Relaxed structures from a DFT study of interstitial H near the interface of amorphous Al2O3 on amorphous InGaZn4O7

They can include metastable forms and reference structures, such as a clean host or a free molecule. Learned potentials proposed many of the starting structures, and made any amorphous part.

A periodic cell (Al104Ga22HIn22O310Zn88, charge -1), relaxed in HSE06:
547
Lattice="11 11 0 -11 11 0 0 0 25.5228" pbc="T T T"
Al -7.36 12.344 0.039
Al 3.616 12.346 0.021
Zn 3.562 15.396 0.031
Zn 3.588 4.369 0.069
Zn 0.565 1.352 0.174
O -2.429 7.764 0.164
Zn 0.56 12.349 0.169
O -5.458 14.901 0.166
O 5.505 14.881 0.155
O -2.442 18.755 0.159
Al -0.322 4.598 0.321
Zn -5.909 8.645 0.348
Al -0.304 15.593 0.312
Zn 2.237 6.962 0.361
Zn -0.478 7.906 0.437
Zn 5.091 8.594 0.372
Zn 2.234 17.985 0.359
Zn -0.486 18.908 0.424
O -3.992 9.725 0.545
Ga -4.34 11.498 0.464
Ga 6.628 11.485 0.5
O 6.997 9.718 0.567
In -3.43 5.837 0.659
In -3.421 16.81 0.659
O -7.797 8.85 0.753
O 3.203 8.835 0.762
O 2.993 5.605 1.425
O -4.999 7.22 1.399
O 6.005 7.171 1.435
Zn -2.373 13.286 1.392
Zn 8.589 13.298 1.389
O 3.011 16.628 1.413
O -6.97 12.853 1.681
O 3.954 12.858 1.678
O -0.611 1.54 1.77
O -0.55 12.552 1.808
O -3.248 3.977 2.042
O -3.185 15.004 2.014
O -0.179 4.51 2.101
O 0.877 7.581 2.099
In 7.751 8.44 2.105
In -3.266 8.465 2.107
O -4.079 12.337 2.055
O 6.85 12.362 2.095
O -0.093 15.481 2.083
O 0.883 18.609 2.081
In -5.217 14.186 2.297
In 5.709 14.206 2.259
Zn -6.532 6.545 2.382
Zn 4.47 6.454 2.415
O -2.403 6.583 2.533
O -2.324 17.591 2.541
Zn 1.372 5.658 2.584
Zn -8.623 8.913 2.591
Zn 2.386 8.879 2.605
Zn 1.378 16.703 2.568
Zn -0.286 10.896 2.778
Zn 10.715 10.904 2.752
O -1.451 9.338 2.942
O -1.451 20.356 2.923
O -9.301 10.697 3.029
O 1.692 10.672 3.027
Ga -7.935 12.024 3.05
Ga 3.063 11.962 3.04
Zn 0.258 2.801 3.101
Zn 0.344 13.807 3.138
O 4.883 15.898 3.311
O -6.185 15.788 3.357
Zn -0.492 18.698 3.534
O 2.085 2.517 3.58
In -2.1 4.835 3.627
Zn -0.481 7.692 3.551
O 3.803 7.891 3.62
O -7.195 7.952 3.614
O -4.03 9.606 3.641
O 6.966 9.589 3.617
In -2.066 15.831 3.642
O 4.404 11.014 3.839
O 2.19 13.449 3.785
O -6.556 11.121 3.864
Zn 6.308 11.648 3.852
Zn -4.58 11.677 3.884
O -4.864 13.582 4.308
Zn 5.304 8.929 4.441
Zn -5.759 9.07 4.432
O 5.532 13.552 4.355
O 1.986 16.477 4.438
O 1.922 5.459 4.477
Ga -2.326 9.977 4.602
Ga 8.651 10.02 4.569
In 3.451 14.861 4.632
O -0.848 3.394 4.668
O 10.275 11.169 4.747
O -0.765 14.436 4.651
In 3.328 3.821 4.767
O -0.695 11.151 4.764
Zn -5.254 16.709 4.83
Zn -5.26 5.765 4.853
O 0.939 8.383 4.876
O 0.944 19.406 4.865
O -1.057 6.308 4.994
O -0.989 17.336 5.006
Zn 2.617 7.293 5.084
Zn 1.064 10.336 5.121
Zn -9.94 10.358 5.061
Zn 2.628 18.331 5.081
O -3.439 5.034 5.287
O 7.673 11.427 5.343
O -3.385 16.11 5.288
O 6.324 7.393 5.534
O -3.252 11.338 5.452
O -4.652 7.409 5.58
H -7.329 13.242 5.585
In 0.313 4.839 5.739
Zn 4.26 11.469 5.726
In 0.402 15.843 5.723
O -2.046 8.605 5.791
Zn -6.771 11.612 5.768
O -2.07 19.643 5.762
Ga -2.887 6.868 5.926
Zn 9.422 12.554 5.919
Ga -2.891 17.902 5.899
Zn -1.587 12.479 5.978
O 4.671 4.7 6.105
O 4.642 15.651 6.085
O 5.089 9.745 6.199
O -5.984 9.807 6.21
O -8.654 11.138 6.247
O 2.406 11.213 6.203
In 6.441 14.235 6.184
In -4.479 14.278 6.2
In -0.235 7.958 6.61
In -0.247 18.943 6.58
O 1.677 3.6 6.714
O 1.808 14.575 6.666
O 3.239 7.726 6.856
Zn -4.378 10.764 6.933
Zn 6.636 10.812 6.905
O 3.263 18.703 6.858
Zn 1.528 1.652 7.019
O 5.369 12.465 7.013
Zn 1.514 12.653 7.031
O -2.726 13.533 7.145
O 8.188 13.463 7.141
Zn 5.298 8.114 7.211
Zn -5.673 8.164 7.237
O -5.452 12.458 7.151
O 0.538 6.173 7.43
Zn -8.231 9.571 7.447
O 0.563 17.146 7.421
Zn 2.769 9.589 7.459
O -0.302 1.437 7.598
O 0.767 9.43 7.569
O -0.288 12.444 7.618
O -2.285 6.892 7.745
O -2.274 17.931 7.721
O 0.76 20.302 7.687
Zn 4.701 5.122 7.985
Zn 4.676 16.139 7.971
Zn 2.315 6.792 8.249
O 6.243 15.045 8.195
O -4.718 15.055 8.217
Zn 2.299 17.819 8.258
Ga 1.953 3.836 8.545
O -5.399 6.761 8.545
O 5.61 6.777 8.545
O -4.272 9.58 8.459
O 6.785 9.697 8.465
Ga 1.97 14.834 8.519
Zn -1.287 2.837 8.555
Zn -6.746 12.181 8.585
Zn 4.243 12.189 8.576
Zn -1.292 13.874 8.55
Zn 0.054 21.801 8.642
Zn 0.046 10.823 8.669
Zn -4.037 13.31 8.749
Zn -3.697 5.627 8.84
Zn 7.002 13.376 8.803
Zn -3.674 16.643 8.836
O -7.163 10.302 8.938
O 3.84 10.307 8.93
O -8.427 13.127 8.89
O 2.563 13.121 8.9
Zn -0.757 5.718 8.969
Zn -0.732 16.729 8.954
O 3.114 5.119 9.116
In 8.331 8.529 9.119
O 3.109 16.118 9.116
In -2.679 8.5 9.155
O -2.212 4.459 9.347
O 0.401 14.995 9.427
O -2.194 15.498 9.367
O 0.392 4.005 9.459
O -1.505 10.119 9.702
O 9.507 10.125 9.72
O 2.385 7.721 9.885
O 5.687 12.417 9.934
O 2.435 18.688 9.925
O -5.321 12.389 9.976
Zn -5.303 10.242 10.106
Zn 5.709 10.255 10.098
O -2.461 13.046 10.067
O 8.566 13.04 10.087
O -0.538 7.117 10.29
O -9.822 10.972 10.265
O 1.176 10.965 10.28
O -0.512 18.101 10.297
O -3.463 7.082 10.437
Zn -5.481 7.285 10.4
Zn 5.542 7.293 10.404
O -3.447 18.118 10.416
In -8.149 9.612 10.694
In 2.852 9.615 10.694
Ga -2.438 11.38 10.819
Ga 8.567 11.37 10.833
In -8.847 12.692 10.977
In 2.149 12.696 10.981
Ga -2.57 3.679 11.11
Ga 1.102 7.259 11.08
Ga -2.584 14.684 11.095
Ga 1.119 18.253 11.093
Zn 3.479 5.111 11.226
Zn 3.472 16.112 11.214
O -6.23 8.851 11.262
O 4.769 8.855 11.25
Zn 0.41 4.399 11.414
Zn -0.22 9.964 11.406
O -3.813 10.378 11.371
O 7.165 10.416 11.4
Ga -5.593 13.477 11.409
Ga 5.406 13.474 11.398
O -4.394 14.896 11.383
O 6.614 14.888 11.372
Zn 0.398 15.402 11.387
Zn -0.209 20.968 11.394
O -7.296 14.187 11.514
O 3.708 14.186 11.513
Zn -2.01 6.956 11.741
Zn -1.998 17.956 11.722
O -7.533 11.313 11.842
O 3.485 11.32 11.826
O -1.401 4.931 11.859
O 4.951 6.151 11.948
O -1.407 15.926 11.863
O -6.055 6.141 11.951
O 1.716 5.768 12.071
O 1.201 8.812 12.054
O 1.712 16.754 12.08
O 1.202 19.815 12.053
O 0.737 2.649 12.17
O -1.208 11.429 12.166
O 9.795 11.416 12.184
O 0.732 13.659 12.163
O -1.587 8.651 12.667
O -1.593 19.645 12.666
Zn -4.528 5.302 12.78
Zn -4.526 16.306 12.789
O -2.528 2.636 12.903
O -2.536 13.632 12.898
Zn -6.267 7.849 12.983
Zn 4.734 7.857 12.981
Zn -3.249 9.585 13.03
Zn 7.753 9.585 13.033
Ga -0.806 1.963 13.125
O 5.627 12.639 13.144
Ga -0.809 12.972 13.119
O -5.377 12.638 13.154
Al -6.891 11.539 13.434
Al 4.114 11.54 13.425
O -3 6.238 13.626
O -3.001 17.24 13.629
Zn 0.033 8.582 13.703
Zn 0.026 19.584 13.699
Zn -1.336 5.284 13.809
Zn -1.334 16.288 13.806
O 3.014 7.539 13.895
O 3.012 18.537 13.893
Al 2.016 6.074 14.04
Al 2.014 17.07 14.037
O -4.658 8.329 14.113
O 6.339 8.332 14.113
Ga -3.881 13.426 14.12
Ga 7.119 13.422 14.119
Zn -6.689 14.253 14.085
Zn 4.31 14.256 14.075
Zn 1.566 2.699 14.155
O 2.734 4.434 14.247
O 0.235 6.676 14.249
Zn 1.563 13.702 14.15
O 4.228 9.995 14.349
O -7.817 12.665 14.31
O 3.182 12.666 14.294
O -4.813 15.07 14.35
O 6.189 15.068 14.345
O 2.734 15.433 14.25
O 0.235 17.677 14.252
O 0.186 1.261 14.446
O -0.442 3.753 14.406
O -6.773 9.992 14.352
O 0.188 12.256 14.43
O -0.446 14.751 14.406
O -3.783 10.638 14.619
O 7.217 10.64 14.622
O 1.246 9.639 14.852
O 1.242 20.637 14.851
Al -3.435 7.319 14.98
Al -8.142 8.926 14.953
Al 2.861 8.928 14.955
Al -3.435 18.32 14.981
Al -5.207 9.764 15.258
Al 5.793 9.766 15.259
Al -10.629 11.008 15.573
Al 0.372 11.012 15.567
O -3.2 12.889 15.775
O 7.799 12.889 15.776
O -1.971 7.835 15.855
O -1.975 18.836 15.861
O 4.347 5.69 16.02
O 1.834 6.011 16.006
O -1.281 10.428 15.967
O 9.718 10.428 15.973
Al -2.871 11.183 15.988
Al 8.129 11.183 15.992
O 4.351 16.689 16.019
O 1.838 17.013 16.008
Al -0.231 3.783 16.121
Al 0.202 6.709 16.068
Al -0.229 14.789 16.12
Al -5.104 15.778 16.061
Al 5.898 15.775 16.058
Al 0.207 17.713 16.07
Al 2.969 4.434 16.155
O -4.185 6.375 16.238
O -6.407 14.246 16.17
O 4.592 14.244 16.165
Al 2.972 15.434 16.154
O -4.192 17.379 16.238
O 1.499 3.262 16.275
O 1.499 14.264 16.273
O -0.892 5.428 16.601
O -7.82 8.418 16.597
O 3.18 8.415 16.599
O -5.667 11.166 16.563
O 5.329 11.166 16.565
O -0.888 16.432 16.602
O -4.647 8.9 16.705
O 6.352 8.902 16.706
O -3.602 4.159 16.979
Al -1.268 8.967 16.968
O -3.599 15.164 16.979
Al -1.27 19.968 16.974
O 0.331 8.191 17.072
O -10.088 11.544 17.075
O 0.907 11.551 17.07
Al -6.157 12.784 17.116
Al 4.841 12.784 17.117
O 0.331 19.195 17.075
O -1.148 13.89 17.249
O -1.148 2.883 17.251
Al 3.501 6.491 17.406
Al 3.499 17.492 17.403
Al 1.622 2.005 17.541
Al -2.455 5.374 17.541
Al 1.621 13.007 17.54
Al -3.034 13.545 17.522
Al 7.965 13.542 17.526
Al -2.451 16.375 17.542
O -3.261 11.004 17.729
O 7.735 11.007 17.733
Al -4.587 7.458 17.795
Al 6.413 7.458 17.794
Al 1.92 8.65 17.837
Al 1.923 19.656 17.836
O 3.071 4.727 17.941
O -7.711 12.536 17.948
O 3.287 12.534 17.948
O 3.073 15.726 17.939
Al -4.918 10.246 17.979
Al 6.08 10.246 17.981
O -4.827 13.341 18.206
O 6.169 13.339 18.209
O -5.988 6.568 18.439
O 5.013 6.568 18.44
O -3.228 6.598 18.571
O 2.411 7.192 18.628
O -3.226 17.601 18.568
O 2.413 18.197 18.625
O -1.513 9.432 18.667
O -1.514 20.437 18.672
O -8.78 10.037 18.844
O 2.216 10.035 18.84
O 1.093 2.943 18.934
O 1.094 13.946 18.933
Al -0.804 3.077 19.105
O -1.837 4.577 19.096
O -5.012 8.822 19.079
O 5.985 8.822 19.081
O -2.207 12.899 19.081
O 8.788 12.901 19.087
Al -0.805 14.08 19.1
O -1.836 15.581 19.099
Al -2.059 11.138 19.231
Al 8.937 11.141 19.239
O -5.908 11.135 19.326
O 5.087 11.131 19.331
Al -7.668 11.341 19.254
Al 3.329 11.337 19.251
Al 2.51 4.186 19.493
Al 2.512 15.188 19.493
Al -5.259 14.101 19.716
Al 5.738 14.097 19.72
O -4.552 15.695 20.049
O -4.554 4.692 20.051
O 1.136 5.291 20.076
Al -2.822 5.627 20.148
Al -5.812 5.933 20.074
Al 5.186 5.932 20.076
O 0.732 8.411 20.146
Al -0.994 8.504 20.059
O -7.054 14.109 20.106
O 3.944 14.106 20.107
O 1.137 16.299 20.067
Al -2.823 16.636 20.147
Al -0.992 19.513 20.064
O 0.733 19.418 20.15
Al 2.029 6.954 20.335
O -0.323 11.253 20.255
O 10.672 11.257 20.262
Al 2.029 17.962 20.332
Al 1.179 10.144 20.42
Al -9.822 10.153 20.422
O -1.665 6.996 20.458
O -3.241 10.806 20.546
O -1.667 18.007 20.459
O 3.569 5.576 20.638
Al -5.953 8.64 20.564
Al 5.043 8.638 20.566
O 7.755 10.807 20.556
O 3.57 16.576 20.634
O -8.558 11.426 20.786
O 2.446 11.416 20.787
O -0.472 3.027 20.944
Al -4.888 11.347 20.864
Al 6.105 11.34 20.87
O -0.473 14.032 20.937
O -7.68 8.33 20.971
O 3.315 8.328 20.972
O -5.088 13.073 21.14
O 5.906 13.067 21.145
O -5.143 7.154 21.185
O 5.856 7.154 21.184
Al 0.57 4.356 21.426
Al 0.566 15.365 21.414
O -1.481 9.185 21.634
O -5.702 9.985 21.649
O -1.477 20.194 21.642
Al -0.255 1.427 21.672
O 5.295 9.978 21.658
Al -0.25 12.429 21.655
Al -6.732 13.635 21.843
Al 4.262 13.628 21.844
O 2.188 3.763 22.044
O -2.631 5.549 22.014
O 2.183 14.765 22.03
O -2.632 16.561 22.013
O 1.839 6.637 22.137
O 1.839 17.643 22.131
Al -1.969 7.296 22.18
Al -2.586 10.489 22.213
Al 8.406 10.486 22.224
Al -1.973 18.306 22.182
O -10.059 10.09 22.357
O 0.945 10.076 22.356
Al 3.286 5.332 22.51
O -1.761 12.129 22.503
O 9.231 12.129 22.523
Al 3.282 16.333 22.5
Al -8.651 11.329 22.577
Al 2.347 11.318 22.577
Al -8.015 8.065 22.739
Al 2.982 8.061 22.742
O 3.957 12.146 22.764
O -7.037 12.15 22.755
O -6.281 15.081 22.816
O 4.712 15.077 22.814
O 1.068 1.625 22.934
O 1.07 12.619 22.917
O -0.218 15.83 22.943
O -0.22 4.821 22.955
O -3.362 7.924 23.005
O 7.63 7.948 22.993
O -4.159 11.328 22.962
O 6.832 11.319 22.975
Al -5.022 7.213 23.076
Al 5.979 7.216 23.074
O -6.785 6.821 23.153
O 4.217 6.823 23.154
Al -2.051 4.589 23.332
O -0.558 7.493 23.256
Al -2.046 15.598 23.327
O -0.563 18.5 23.26
Al -0.381 9.304 23.365
Al -5.932 10.562 23.368
Al 5.063 10.553 23.381
O -3.441 14.39 23.38
O 7.551 14.382 23.39
Al -0.384 20.313 23.366
O -7.744 9.85 23.468
O 3.256 9.841 23.472
Al -3.099 12.67 23.515
Al 7.886 12.66 23.534
Al 0.822 6.357 23.646
Al 0.821 17.364 23.64
Al 1.66 3.276 23.776
Al 1.647 14.268 23.754
O -2.033 9.945 23.877
O 8.962 9.947 23.89
Al -4.952 15.225 24
Al 6.038 15.217 24
O 2.284 5.09 24.087
O -5.245 8.866 24.064
O 5.751 8.858 24.087
O 2.276 16.09 24.073
O -4.465 5.877 24.209
O 1.944 7.864 24.212
O -4.453 16.885 24.199
O 1.942 18.873 24.204
Al -3.291 8.884 24.542
Al 7.697 8.887 24.547
O -7.973 13.732 24.763
O 3.008 13.737 24.753
Al -8.879 9.578 24.987
Al 2.121 9.564 24.993
O 0.401 3.181 25.092
O -1.933 4.747 25.109
O 0.3 9.528 25.074
O -5.943 11.405 25.052
O 5.04 11.405 25.067
O 0.385 14.168 25.064
O -1.913 15.758 25.098
O 0.301 20.539 25.073
O -2.964 12.469 25.228
O 7.981 12.468 25.253
O 0.342 6.16 25.407
O 0.349 17.164 25.403
O -8.816 11.326 25.49
O 2.172 11.318 25.475
